Relaxed point defects in ZnMg3S4 (P-43m)

Each is one defect in a periodic cell, named by the atoms that it adds and removes. Nearby atoms may have rearranged, and its site needn't be the most stable one. Unless it was free, the lattice is the bulk crystal's, which may come from another functional.

Mg in place of one S atom (Mg19S23Zn6, charge -4), relaxed in r2SCAN:
48
Lattice="-5.5941 -5.5941 5.5941 -5.5941 5.5941 5.5941 -5.5941 0 -11.1883" pbc="T T T"
Mg -7.933 0.308 -8.697
S -9.658 -0.882 -7.019
S -6.788 1.471 -6.864
Mg -11.074 -4.215 -5.597
Mg -8.625 -2.808 -5.609
Zn -5.574 -0.004 -5.57
Zn -11.133 0.11 -5.52
Mg -8.292 2.841 -5.531
Zn -10.694 4.675 -4.72
S -6.944 -1.373 -4.254
S -4.209 1.367 -4.217
S -12.58 -0.991 -4.057
S -9.725 1.426 -4.124
Mg -11.069 -2.864 -3.038
Mg -8.369 -0.069 -2.797
Mg -2.766 0.029 -2.795
Mg -11.128 2.706 -2.591
Mg -14.246 0.357 -2.4
S -4.215 -1.42 -1.436
S -6.953 1.364 -1.391
S -9.766 -1.383 -1.323
S -9.766 4.255 -1.285
S -12.405 1.354 -1.088
Zn -5.571 -0.02 -0.079
Mg -8.326 -2.828 0.003
Mg -8.381 2.786 0.018
Zn -11.076 -0.09 0.109
S -4.203 1.343 1.201
S -6.834 -1.371 1.322
S -6.965 4.189 1.394
S -12.479 -1.338 1.484
S -9.706 1.328 1.455
Mg -14.4 0.268 2.377
Mg -5.554 2.645 2.708
Mg -11.245 2.727 2.749
Mg -11.111 -2.78 2.85
Mg -8.308 -0.133 2.823
Mg -5.259 -2.669 2.961
S -7.26 -3.75 3.875
S -12.668 1.311 4.117
S -4.125 3.922 4.062
S -6.98 1.354 4.189
S -9.811 -1.341 4.314
Zn -11.311 0.014 5.509
Mg -8.515 2.612 5.563
Mg -8.22 -2.66 5.817
S -10.002 1.316 6.916
S -7.253 3.702 7.236

Mg in place of one S atom (Mg19S23Zn6, charge +3, atomic moments summing to 0.3 μB), relaxed in r2SCAN:
48
Lattice="-5.5941 -5.5941 5.5941 -5.5941 5.5941 5.5941 -5.5941 0 -11.1883" pbc="T T T"
S -6.885 -1.274 -9.782
S -6.889 1.341 -7.113
S -9.855 -1.566 -6.813
Mg -8.198 -2.844 -5.638
Zn -5.432 -0.023 -5.63
Mg -8.454 2.598 -5.56
Zn -11.166 -0.081 -5.55
S -6.88 -1.346 -4.303
S -12.535 -1.555 -4.184
S -9.831 1.253 -4.18
Mg -12.23 -4.123 -4.095
Mg -5.523 -2.725 -2.796
Mg -8.251 0.007 -2.788
Mg -2.733 -0.023 -2.817
Mg -11.139 2.754 -2.788
Mg -11.818 -1.894 -1.83
S -15.257 -1.495 -1.47
S -4.141 -1.343 -1.373
S -12.507 1.214 -1.418
S -6.83 1.397 -1.376
S -9.748 4.218 -1.449
S -9.643 -1.27 -1.275
Mg -8.277 -2.803 0.013
Zn -5.504 -0.017 -0.03
Mg -8.262 2.848 -0.037
Zn -10.938 0.138 0.088
S -12.489 -1.424 1.133
S -9.728 -4.246 1.318
S -6.857 -1.342 1.375
S -4.031 1.321 1.37
S -9.697 1.501 1.393
S -6.836 4.263 1.355
Mg -11.133 -2.82 2.685
Mg -5.548 2.711 2.725
Mg -5.596 -2.846 2.786
Mg -13.791 -0.164 2.78
Mg -8.291 0.056 2.758
Mg -2.961 -0.196 2.954
S -9.865 -1.262 4.071
S -12.546 1.392 4.112
S -6.851 1.331 4.279
S -6.908 -4.245 4.364
Mg -8.584 -2.683 5.426
Zn -5.447 5.347 5.379
Zn -11.19 0.054 5.507
Mg -8.319 2.824 5.553
S -9.82 1.416 6.873
Mg -8.466 0.04 8.237

Mg in place of one S atom (Mg19S23Zn6, charge -1, atomic moments summing to 0.3 μB), relaxed in r2SCAN:
48
Lattice="-5.5941 -5.5941 5.5941 -5.5941 5.5941 5.5941 -5.5941 0 -11.1883" pbc="T T T"
Mg -8.378 -0.1 -8.321
S -6.905 1.261 -6.975
S -9.724 4.047 -6.9
S -9.877 -1.443 -6.825
Zn -5.622 -0.151 -5.603
Mg -8.246 2.685 -5.554
Zn -11.215 0.023 -5.504
Mg -8.545 -3.275 -5.253
S -4.286 1.267 -4.258
S -7.024 -1.502 -4.231
S -9.783 1.344 -4.182
S -12.658 -1.223 -4.118
S -12.461 4.2 -4.145
Mg -11.163 -2.954 -2.962
Mg -8.387 -0.091 -2.786
Mg -2.827 -0.035 -2.816
Mg -5.521 2.74 -2.752
Mg -11.15 2.739 -2.693
Mg -14.064 0.082 -2.595
S -9.867 -1.453 -1.411
S -6.954 1.331 -1.381
S -4.195 -1.404 -1.337
S -12.505 1.352 -1.251
S -9.735 4.189 -1.336
Mg -8.456 -2.837 0.009
Zn -11.16 -0.083 0.014
Zn -5.581 0.004 -0.039
Mg -8.342 2.76 0.04
Mg -16.014 -0.127 0.617
S -7.023 -1.284 1.28
S -12.454 -1.449 1.419
S -9.808 1.34 1.389
S -4.218 1.285 1.41
S -6.914 4.19 1.442
Mg -5.638 -2.67 2.681
Mg -8.417 -0.023 2.847
Mg -13.936 0.101 2.757
Mg -11.194 2.759 2.825
Mg -5.561 2.724 2.865
S -7.323 -3.844 3.945
S -9.903 -1.304 4.3
S -6.973 1.336 4.269
S -12.526 1.371 4.321
Zn -5.606 -3.452 5.528
Mg -8.503 -2.685 5.718
Zn -11.198 0.05 5.692
Mg -8.325 2.803 5.663
S -9.814 1.415 7.034

Mg in place of one S atom (Mg19S23Zn6, charge -3, atomic moments summing to 0.3 μB), relaxed in r2SCAN:
48
Lattice="-5.5941 -5.5941 5.5941 -5.5941 5.5941 5.5941 -5.5941 0 -11.1883" pbc="T T T"
Mg -8.076 0.226 -8.616
S -9.643 -0.958 -7.055
S -6.804 1.422 -6.924
S -9.77 4.036 -6.919
Zn -5.617 -0.072 -5.6
Mg -8.76 -2.888 -5.491
Zn -11.105 0.057 -5.546
Mg -8.257 2.746 -5.525
Mg -10.787 5.155 -4.837
S -6.981 -1.428 -4.252
S -4.276 1.32 -4.242
S -12.517 -1.19 -4.133
S -9.757 1.399 -4.118
S -12.686 3.815 -4.024
Mg -10.923 -3.12 -3.1
Mg -8.4 -0.116 -2.785
Mg -2.847 -0.021 -2.814
Mg -5.52 2.773 -2.718
Mg -14.032 0.049 -2.61
Mg -11.192 2.624 -2.556
S -4.228 -1.434 -1.367
S -6.964 1.326 -1.381
S -9.824 -1.426 -1.328
S -9.78 4.151 -1.275
S -12.581 1.3 -1.111
Zn -5.587 -0.005 -0.034
Mg -8.379 -2.811 0.06
Zn -11.153 -0.118 0.081
Mg -8.367 2.727 0.055
S -4.241 1.383 1.285
S -6.874 -1.344 1.35
S -9.78 1.304 1.444
S -6.965 4.164 1.443
S -12.504 -1.395 1.505
Mg -14.183 0.188 2.662
Mg -8.354 -0.103 2.842
Mg -11.25 2.735 2.787
Mg -5.561 2.697 2.836
Mg -5.388 -2.657 2.968
S -7.377 -3.767 3.8
S -6.989 1.333 4.243
S -9.864 -1.309 4.337
S -12.594 1.333 4.268
Zn -5.657 -3.767 5.57
Mg -8.483 2.638 5.626
Mg -8.331 -2.704 5.728
Zn -11.269 0.018 5.657
S -9.907 1.311 7.056

Mg in place of one S atom (Mg19S23Zn6, charge -5, atomic moments summing to 0.3 μB), relaxed in r2SCAN:
48
Lattice="-5.5941 -5.5941 5.5941 -5.5941 5.5941 5.5941 -5.5941 0 -11.1883" pbc="T T T"
Mg -7.883 0.376 -8.74
S -9.602 -0.859 -7.116
S -6.779 1.529 -6.862
Zn -5.55 0.04 -5.603
Mg -11.049 -4.238 -5.508
Mg -8.679 -2.731 -5.529
Zn -11.071 -0.112 -5.46
Mg -8.349 2.828 -5.486
Zn -10.543 4.562 -4.772
S -6.877 -1.35 -4.267
S -4.2 1.376 -4.2
S -9.747 1.325 -4.137
S -12.725 -0.905 -3.995
Mg -11.082 -2.718 -3.1
Mg -8.417 -0.173 -2.835
Mg -2.774 -0.001 -2.804
Mg -11.095 2.757 -2.685
Mg -14.299 0.415 -2.311
S -4.219 -1.441 -1.429
S -6.984 1.327 -1.421
S -9.786 -1.378 -1.259
S -9.75 4.288 -1.308
S -12.389 1.446 -1.109
Zn -5.58 -0.027 -0.08
Mg -8.318 -2.828 0.022
Mg -8.398 2.778 -0.018
Zn -11.123 -0.04 0.1
S -4.216 1.358 1.172
S -6.84 -1.373 1.342
S -6.972 4.158 1.38
S -12.485 -1.327 1.481
S -9.707 1.338 1.456
Mg -14.405 0.301 2.331
Mg -5.577 2.599 2.72
Mg -11.251 2.722 2.747
Mg -11.135 -2.786 2.849
Mg -8.318 -0.123 2.83
Mg -5.257 -2.684 3.019
S -7.245 -3.825 3.9
S -4.137 3.901 4.037
S -12.658 1.311 4.134
S -6.969 1.299 4.22
S -9.809 -1.363 4.31
Zn -11.291 0.009 5.524
Mg -8.503 2.585 5.576
Mg -8.17 -2.669 5.839
S -10.023 1.335 6.936
S -7.236 3.778 7.159

Zn in place of one S atom (Mg18S23Zn7, charge +4), relaxed in r2SCAN:
48
Lattice="-5.5941 -5.5941 5.5941 -5.5941 5.5941 5.5941 -5.5941 0 -11.1883" pbc="T T T"
S -6.909 -1.338 -9.761
Zn -5.78 -0.203 -8.189
S -6.926 1.333 -7.038
Mg -8.1 -2.534 -5.872
Mg -8.488 2.839 -5.519
Zn -5.497 0.04 -5.341
S -9.765 1.248 -4.32
S -6.892 -1.361 -4.221
Mg -11.126 2.48 -2.851
Mg -8.316 0.022 -2.813
Mg -2.786 0.023 -2.833
Mg -11.492 -2.285 -2.469
S -9.828 4.237 -1.469
S -6.88 -4.133 -1.355
S -4.185 -1.289 -1.361
S -12.559 1.281 -1.351
S -6.927 1.426 -1.444
S -9.725 -1.285 -1.344
Zn -5.62 0.03 -0.056
Mg -8.297 -2.719 -0.005
Zn -11.079 0.046 0.044
Mg -8.261 2.677 0.095
S -9.711 -4.165 1.32
S -12.471 -1.422 1.261
S -4.3 1.44 1.278
S -6.966 4.296 1.303
S -6.931 -1.284 1.359
S -9.802 1.404 1.376
Mg -3.114 0.045 2.727
Mg -5.646 2.818 2.712
Mg -11.072 -2.81 2.763
Mg -5.644 -2.771 2.753
Mg -8.363 0.032 2.802
Mg -11.089 2.841 2.819
Mg -13.395 -0.368 3.153
S -6.988 -4.181 4.231
S -4.276 -1.401 4.244
S -9.838 -1.299 4.193
S -6.944 1.432 4.229
S -4.214 4.203 4.185
Zn -5.937 5.275 5.132
Zn -5.652 0.015 5.534
Mg -8.514 2.721 5.504
Mg -8.456 -2.741 5.565
Zn -11.136 0.045 5.597
S -7.01 -1.311 6.911
S -9.855 1.416 6.972
Mg -8.463 0.054 8.328

Zn in place of one S atom (Mg18S23Zn7, charge -2), relaxed in r2SCAN:
48
Lattice="-5.5941 -5.5941 5.5941 -5.5941 5.5941 5.5941 -5.5941 0 -11.1883" pbc="T T T"
Mg -8.358 -0.081 -8.336
S -9.767 -1.492 -6.813
S -7.129 1.39 -6.822
Zn -5.591 0.047 -5.699
Zn -11.158 -0.054 -5.558
Mg -8.478 2.877 -5.511
Mg -8.272 -3.1 -5.328
S -6.875 -1.313 -4.269
S -4.231 1.373 -4.298
Zn -10.301 -4.168 -4.158
S -9.843 1.371 -4.195
Mg -2.86 -0.06 -2.912
Mg -5.65 -2.816 -2.822
Mg -8.376 -0.028 -2.848
Mg -11.192 2.879 -2.845
Mg -14.022 0.069 -2.712
Mg -11.32 -2.659 -2.542
S -9.762 4.387 -1.535
S -4.231 -1.412 -1.409
S -12.446 1.387 -1.4
S -6.944 1.359 -1.403
S -9.767 -1.257 -1.255
Zn -5.572 -0.026 -0.053
Mg -8.435 2.849 -0.141
Mg -8.35 -2.796 -0.009
Zn -11.178 0.066 0.058
S -4.189 1.257 1.337
S -6.972 4.147 1.316
S -12.494 -1.37 1.39
S -6.925 -1.341 1.368
S -9.769 1.431 1.377
Mg -13.848 0.371 2.578
Mg -5.614 2.659 2.703
Mg -11.132 -2.808 2.798
Mg -8.399 -0.022 2.801
Mg -5.586 -2.782 2.852
S -7.105 -4.232 4.023
S -4.242 4.069 4.057
S -6.949 1.304 4.226
S -9.762 -1.417 4.283
S -12.442 1.356 4.335
Mg -8.399 2.743 5.588
Mg -8.249 -2.878 5.675
Zn -11.128 -0.048 5.656
S -7.024 4.174 6.911
S -7.021 -1.251 7.019
S -9.837 1.381 7
Zn -11.09 0.069 10.952

Zn in place of one S atom (Mg18S23Zn7, charge -4), loosely relaxed in r2SCAN:
48
Lattice="-5.5941 -5.5941 5.5941 -5.5941 5.5941 5.5941 -5.5941 0 -11.1883" pbc="T T T"
Mg -8.179 0.098 -8.39
S -9.797 -1.142 -6.929
S -6.975 1.49 -6.753
Zn -11.163 0.128 -5.574
Zn -5.725 -0.025 -5.522
Mg -8.459 2.951 -5.491
Mg -8.963 -3.049 -5.347
S -7.093 -1.424 -4.218
S -12.554 -1.061 -4.178
S -4.3 1.358 -4.231
Zn -10.817 -4.687 -4.096
S -9.833 1.477 -4.121
Mg -2.872 -0.084 -2.921
Mg -5.747 -2.858 -2.813
Mg -11.13 -2.611 -2.775
Mg -8.443 -0.021 -2.798
Mg -13.981 0.272 -2.755
Mg -11.259 2.822 -2.643
S -4.294 -1.43 -1.456
S -6.965 1.325 -1.366
S -9.791 -1.27 -1.186
S -9.858 4.187 -1.19
S -12.535 1.391 -1.123
Zn -5.53 -0.015 -0.017
Mg -8.439 2.689 0.027
Mg -8.374 -2.829 0.064
Zn -11.225 0.007 0.155
S -4.081 1.302 1.226
S -6.986 4.126 1.305
S -6.893 -1.349 1.357
S -12.562 -1.343 1.531
S -9.8 1.332 1.514
Mg -5.509 2.678 2.597
Mg -14.304 0.103 2.677
Mg -11.143 -2.78 2.883
Mg -5.431 -2.746 2.861
Mg -8.358 -0.1 2.883
S -7.113 -4.163 3.82
S -6.938 1.426 4.14
S -12.661 1.297 4.23
S -9.764 -1.428 4.291
Zn -11.219 -0.091 5.491
Mg -8.484 2.699 5.528
Mg -7.398 -3.368 6.074
S -9.959 1.325 6.855
S -7.345 3.792 7.228
S -9.636 -1.572 9.475
Zn -10.5 0.394 10.492

Zn in place of one S atom (Mg18S23Zn7, charge +1, atomic moments summing to 0.4 μB), loosely relaxed in r2SCAN:
48
Lattice="-5.5941 -5.5941 5.5941 -5.5941 5.5941 5.5941 -5.5941 0 -11.1883" pbc="T T T"
S -6.975 1.349 -6.986
S -9.838 -1.407 -6.895
Mg -8.255 -2.662 -5.582
Zn -11.207 -0.012 -5.56
Zn -5.595 0.03 -5.611
Mg -8.439 2.765 -5.579
Zn -10.152 -4.557 -4.329
S -4.263 1.397 -4.264
S -12.521 -1.434 -4.205
S -6.91 -1.303 -4.169
S -9.849 1.344 -4.207
Mg -2.876 -0.02 -2.866
Mg -13.985 -0.044 -2.779
Mg -8.383 0.044 -2.763
Mg -11.235 2.769 -2.807
Mg -5.603 2.803 -2.792
Mg -5.576 -2.77 -2.747
Mg -11.223 -2.604 -2.541
S -9.864 4.259 -1.411
S -4.226 -1.347 -1.341
S -12.591 1.344 -1.305
S -6.955 1.392 -1.343
S -9.762 -1.269 -1.239
Zn -5.611 -0.003 0
Mg -8.432 2.794 -0.012
Mg -8.35 -2.77 0.072
Zn -11.193 0.06 0.095
S -12.609 -1.34 1.372
S -6.926 -1.347 1.416
S -4.236 1.326 1.364
S -9.827 1.393 1.419
S -6.999 4.202 1.358
Mg -5.66 2.706 2.744
Mg -5.583 -2.824 2.806
Mg -8.401 -0.02 2.824
Mg -2.84 -0.042 2.79
Mg -13.778 -0.031 3.031
S -7.054 -4.244 4.135
S -4.255 4.11 4.144
S -9.826 -1.388 4.251
S -6.973 1.324 4.258
S -12.455 1.413 4.357
Zn -5.854 5.34 5.292
Mg -8.409 -2.845 5.605
Mg -8.457 2.73 5.577
Zn -11.139 -0.064 5.676
S -9.812 1.316 7.008
S -7.047 4.145 6.952

Zn in place of one S atom (Mg18S23Zn7, charge -1, atomic moments summing to 0.3 μB), relaxed in r2SCAN:
48
Lattice="-5.5941 -5.5941 5.5941 -5.5941 5.5941 5.5941 -5.5941 0 -11.1883" pbc="T T T"
Mg -8.386 -0.067 -8.366
S -7.067 1.39 -6.899
S -9.762 -1.47 -6.837
Zn -5.587 0.061 -5.681
Zn -11.163 -0.056 -5.558
Mg -8.468 2.862 -5.56
Mg -8.225 -2.911 -5.423
Zn -10.149 -4.277 -4.342
S -12.517 -1.39 -4.169
S -6.854 -1.294 -4.228
S -9.827 1.362 -4.212
Mg -2.894 -0.037 -2.934
Mg -11.197 2.848 -2.853
Mg -5.586 -2.785 -2.789
Mg -8.366 0.005 -2.817
Mg -13.974 -0.028 -2.738
Mg -11.158 -2.74 -2.565
S -9.796 4.357 -1.5
S -4.208 -1.383 -1.384
S -12.475 1.37 -1.389
S -6.938 1.381 -1.387
S -9.752 -1.263 -1.254
Zn -0.146 -0.004 -0.2
Mg -8.437 2.835 -0.111
Mg -8.322 -2.759 0.034
Zn -5.564 -0.004 -0.038
Zn -11.188 0.052 0.052
S -9.854 -4.17 1.291
S -4.197 1.303 1.346
S -6.991 4.163 1.325
S -12.58 -1.3 1.39
S -6.884 -1.339 1.392
S -9.787 1.414 1.377
Mg -5.622 2.693 2.733
Mg -11.186 -2.759 2.782
Mg -5.554 -2.823 2.846
Mg -8.384 -0.022 2.795
Mg -13.89 0.329 2.759
S -7.136 -4.224 4.015
S -4.286 4.122 4.114
S -6.944 1.294 4.239
S -9.793 -1.388 4.256
S -12.427 1.401 4.347
Mg -8.32 -2.848 5.619
Mg -8.427 2.707 5.577
Zn -11.142 -0.057 5.663
S -7.067 4.139 6.917
S -9.806 1.317 7.01

Zn in place of one S atom (Mg18S23Zn7, charge -3, atomic moments summing to 0.4 μB), loosely relaxed in r2SCAN:
48
Lattice="-5.5941 -5.5941 5.5941 -5.5941 5.5941 5.5941 -5.5941 0 -11.1883" pbc="T T T"
Mg -8.234 0.025 -8.348
S -9.797 -1.274 -6.932
S -7.083 1.453 -6.711
Zn -11.146 0.07 -5.58
Zn -5.744 -0.046 -5.531
Mg -8.801 -3.103 -5.406
Mg -8.509 2.947 -5.446
S -7.096 -1.466 -4.211
S -12.528 -1.159 -4.18
S -4.334 1.347 -4.237
Zn -10.644 -4.531 -4.128
S -9.852 1.422 -4.117
Mg -2.886 -0.106 -2.952
Mg -5.717 -2.85 -2.777
Mg -8.449 -0.053 -2.785
Mg -13.984 0.122 -2.775
Mg -11.275 2.798 -2.676
Mg -11.269 -2.683 -2.628
S -4.249 -1.434 -1.427
S -6.968 1.321 -1.38
S -9.837 -1.301 -1.197
S -12.576 1.363 -1.212
S -9.88 4.201 -1.235
Zn -5.51 0.007 -0.045
Mg -8.438 2.711 -0.004
Mg -8.404 -2.821 0.082
Zn -11.253 0.016 0.138
S -6.933 -1.292 1.322
S -4.064 1.286 1.263
S -6.967 4.125 1.301
S -12.592 -1.319 1.527
S -9.826 1.353 1.473
Mg -5.514 2.669 2.617
Mg -5.511 -2.685 2.756
Mg -14.219 0.168 2.777
Mg -11.16 -2.763 2.88
Mg -8.394 -0.063 2.878
S -7.114 -4.152 3.775
S -4.157 4.072 3.985
S -6.914 1.385 4.164
S -9.762 -1.421 4.296
S -12.61 1.326 4.306
Zn -11.16 -0.075 5.542
Mg -8.374 2.749 5.58
Mg -7.401 -3.426 6.075
S -9.866 1.369 6.909
S -7.076 4.035 7.063
Zn -10.715 0.498 10.425

Zn in place of one S atom (Mg18S23Zn7, charge -5, atomic moments summing to 0.3 μB), relaxed in r2SCAN:
48
Lattice="-5.5941 -5.5941 5.5941 -5.5941 5.5941 5.5941 -5.5941 0 -11.1883" pbc="T T T"
Mg -8.06 0.134 -8.387
S -9.76 -1.081 -6.772
S -7.089 1.541 -6.581
Mg -8.856 -3.132 -5.471
Zn -5.788 -0.002 -5.446
Zn -11.169 0.108 -5.441
Mg -8.625 3.1 -5.425
S -4.293 1.386 -4.221
Zn -10.99 -5.114 -4.117
S -7.153 -1.429 -4.14
S -12.499 -1.177 -4.079
S -9.917 1.566 -4.039
Mg -2.773 -0.009 -2.946
Mg -11.208 3.368 -2.892
Mg -5.72 -2.866 -2.824
Mg -8.536 0.012 -2.763
Mg -13.944 0.422 -2.776
Mg -11.138 -2.934 -2.699
S -4.238 -1.378 -1.528
S -6.992 1.335 -1.374
S -9.818 -1.351 -1.194
S -12.399 1.498 -1.149
S -9.852 4.235 -1.017
Zn -5.495 0.014 -0.052
Mg -8.316 -2.806 0.095
Zn -11.247 0.012 0.116
Mg -8.458 2.652 0.082
S -4.04 1.298 1.217
S -6.753 -1.363 1.344
S -6.967 4.082 1.317
S -12.627 -1.262 1.548
S -9.77 1.256 1.557
S -2.32 -2.141 1.932
Mg -5.439 2.679 2.614
Mg -11.214 -2.768 2.814
Mg -4.988 -2.762 2.777
Mg -14.417 0.14 2.765
Mg -8.266 -0.177 2.892
S -7.026 -3.969 3.678
S -9.761 -1.513 4.209
S -12.672 1.304 4.206
S -6.884 1.401 4.157
Zn -11.263 -0.215 5.369
Mg -8.531 2.646 5.416
Mg -7.329 -3.445 6.034
S -9.976 1.16 6.63
S -9.659 -1.465 9.452
Zn -10.554 0.643 10.325

One interstitial Zn atom (Mg36S48Zn13, charge +2), relaxed in r2SCAN:
97
Lattice="5.5941 11.1883 5.5941 5.5941 5.5941 -11.1883 -5.5941 11.1883 -5.5941" pbc="T T T"
Mg 2.795 16.758 -13.776
S 4.202 12.547 -12.546
S 1.33 15.365 -12.507
S 4.254 18.157 -12.511
Zn 5.592 11.213 -11.18
Zn 5.605 16.761 -11.15
Mg 2.793 19.574 -11.153
Zn 5.572 22.331 -11.189
Mg 2.787 13.951 -11.144
Zn -0.008 16.766 -11.15
S 4.257 9.796 -9.846
S 1.347 12.507 -9.796
S -1.396 15.407 -9.81
S 4.227 15.396 -9.821
S 1.361 18.123 -9.815
S 4.228 20.999 -9.81
S 6.93 23.685 -9.795
Mg 2.835 11.165 -8.403
Mg 8.4 11.211 -8.372
Mg 0.031 14.019 -8.435
Mg 5.599 13.977 -8.388
Mg 2.794 16.753 -8.389
Mg 8.371 16.759 -8.408
Mg 0.007 19.571 -8.391
Mg 5.592 19.557 -8.395
Mg 8.394 22.336 -8.381
Mg 2.789 22.357 -8.388
Mg 5.586 25.129 -8.371
Mg 5.574 8.424 -8.344
S 4.256 6.922 -6.974
S 1.39 9.779 -6.987
S 6.985 9.811 -6.962
S 4.242 12.529 -6.967
S 6.966 15.403 -6.963
S 4.234 18.114 -6.976
S 1.365 20.995 -6.956
S 6.96 20.99 -6.962
S -1.417 12.5 -6.926
S 1.35 15.391 -6.945
S 4.22 23.717 -6.949
Mg 2.839 8.366 -5.599
Zn -2.792 11.17 -5.598
Zn 0.226 11.166 -5.586
Zn 5.602 11.177 -5.6
Mg 2.832 13.978 -5.608
Mg 8.363 13.958 -5.598
Mg -2.792 14.18 -5.594
Zn 0.015 16.802 -5.604
Zn 5.598 16.767 -5.614
Zn 10.97 16.764 -5.597
Mg 2.806 19.545 -5.634
Mg 8.377 19.571 -5.596
Zn 5.607 22.36 -5.624
S 1.354 6.971 -4.256
S -1.424 9.836 -4.265
S -4.171 12.5 -4.266
S 4.261 20.962 -4.271
S 4.241 9.809 -4.239
S 6.959 12.527 -4.232
S 1.393 12.563 -4.208
S -1.33 15.449 -4.199
S 4.251 15.397 -4.245
S 9.808 15.374 -4.208
S 1.393 18.137 -4.233
S 6.972 18.12 -4.247
Mg 2.799 22.356 -3.008
Mg -0.026 19.519 -2.854
Mg 2.791 5.625 -2.807
Mg 2.826 11.162 -2.788
Mg 0.007 13.986 -2.773
Mg 5.599 13.963 -2.807
Mg 2.807 16.733 -2.823
Mg 8.376 16.77 -2.795
Mg 5.606 19.537 -2.827
Mg 0.034 8.33 -2.743
S 1.337 4.261 -1.393
S 4.231 6.957 -1.363
S 1.354 9.819 -1.371
S 4.231 12.544 -1.37
S 1.372 15.413 -1.362
S 6.963 15.401 -1.375
S 4.264 18.09 -1.402
S -1.341 18.158 -1.348
S 1.43 21.028 -1.332
Mg 2.8 8.389 0.001
Zn 5.583 11.169 -0.035
Mg 2.799 13.971 -0.006
Mg 8.39 13.981 -0.022
Zn 5.618 16.742 -0.007
Mg 2.798 19.349 -0.006
S 6.929 12.565 1.326
S 1.371 6.955 1.365
S 4.245 9.82 1.37
S 1.371 12.544 1.363
S 4.228 15.413 1.352
Mg 5.592 13.995 2.772
S 4.216 12.561 4.199

One interstitial Mg atom (Mg37S48Zn12, charge +2), relaxed in r2SCAN:
97
Lattice="5.5941 11.1883 5.5941 5.5941 5.5941 -11.1883 -5.5941 11.1883 -5.5941" pbc="T T T"
Mg 2.794 16.764 -13.738
S 4.197 12.552 -12.543
S 1.321 15.364 -12.497
S 4.258 18.168 -12.497
S 4.246 23.75 -12.534
Zn 5.58 11.221 -11.177
Zn 5.565 22.327 -11.19
Mg 2.785 13.953 -11.139
Zn -0.012 16.776 -11.149
Zn 5.612 16.763 -11.146
Mg 2.785 19.584 -11.149
S 4.247 9.806 -9.84
S 1.344 12.513 -9.797
S 6.957 12.551 -9.821
S -1.399 15.415 -9.812
S 4.227 15.401 -9.821
S 1.356 18.129 -9.813
S 4.222 21.001 -9.805
S 6.919 23.677 -9.789
Mg 2.825 11.173 -8.399
Mg 8.389 11.216 -8.366
Mg 0.028 14.027 -8.436
Mg 5.594 13.98 -8.385
Mg 2.792 16.759 -8.392
Mg 8.372 16.759 -8.406
Mg -0.001 19.574 -8.39
Mg 5.591 19.56 -8.393
Mg 8.392 22.337 -8.375
Mg 2.783 22.362 -8.386
Mg 5.581 25.131 -8.368
Mg 5.562 8.433 -8.337
S 4.246 6.93 -6.966
S 1.38 9.785 -6.985
S 6.975 9.82 -6.955
S -1.416 12.536 -6.956
S 4.236 12.533 -6.964
S 6.963 15.405 -6.962
S 4.233 18.115 -6.978
S 1.361 20.996 -6.957
S 6.959 20.99 -6.959
S 1.349 15.399 -6.948
S 4.215 23.719 -6.947
Mg 2.829 8.372 -5.595
Mg -2.801 11.175 -5.593
Zn 0.209 11.176 -5.594
Zn 5.591 11.181 -5.592
Mg 2.824 13.981 -5.61
Mg 8.359 13.96 -5.597
Mg -2.798 14.218 -5.59
Zn 0.015 16.809 -5.608
Zn 5.594 16.768 -5.614
Zn 10.972 16.766 -5.595
Mg 2.803 19.543 -5.639
Mg 8.377 19.575 -5.592
Zn 5.608 22.365 -5.626
S 1.35 6.972 -4.253
S 4.264 20.959 -4.281
S -1.415 9.81 -4.234
S 4.232 9.812 -4.234
S -4.188 12.536 -4.23
S 6.954 12.531 -4.23
S 1.382 12.565 -4.21
S 4.245 15.397 -4.248
S 9.807 15.378 -4.207
S -1.329 15.464 -4.192
S 1.389 18.14 -4.235
S 6.971 18.121 -4.248
Mg 2.793 22.357 -3.041
Mg -0.036 19.518 -2.855
Mg 2.788 5.63 -2.809
Mg 2.817 11.166 -2.787
Mg 0.003 13.991 -2.772
Mg 5.593 13.966 -2.807
Mg 2.802 16.733 -2.83
Mg 8.375 16.776 -2.793
Mg 5.605 19.537 -2.829
Mg 0.033 8.333 -2.74
S 1.326 4.274 -1.396
S 4.226 6.959 -1.363
S 1.355 9.82 -1.366
S 4.223 12.548 -1.372
S 1.371 15.416 -1.362
S 6.962 15.403 -1.379
S 4.268 18.083 -1.408
S 1.414 20.999 -1.362
Mg 2.796 8.389 0.003
Zn 5.575 11.169 -0.04
Mg 2.797 13.975 -0.004
Mg 8.388 13.989 -0.022
Zn 5.621 16.741 -0.006
Mg 2.796 19.317 -0.005
S 6.918 12.573 1.317
S 4.239 9.821 1.365
S 1.373 12.547 1.367
S 4.225 15.419 1.353
Mg 5.588 13.999 2.772
S 4.217 12.563 4.202
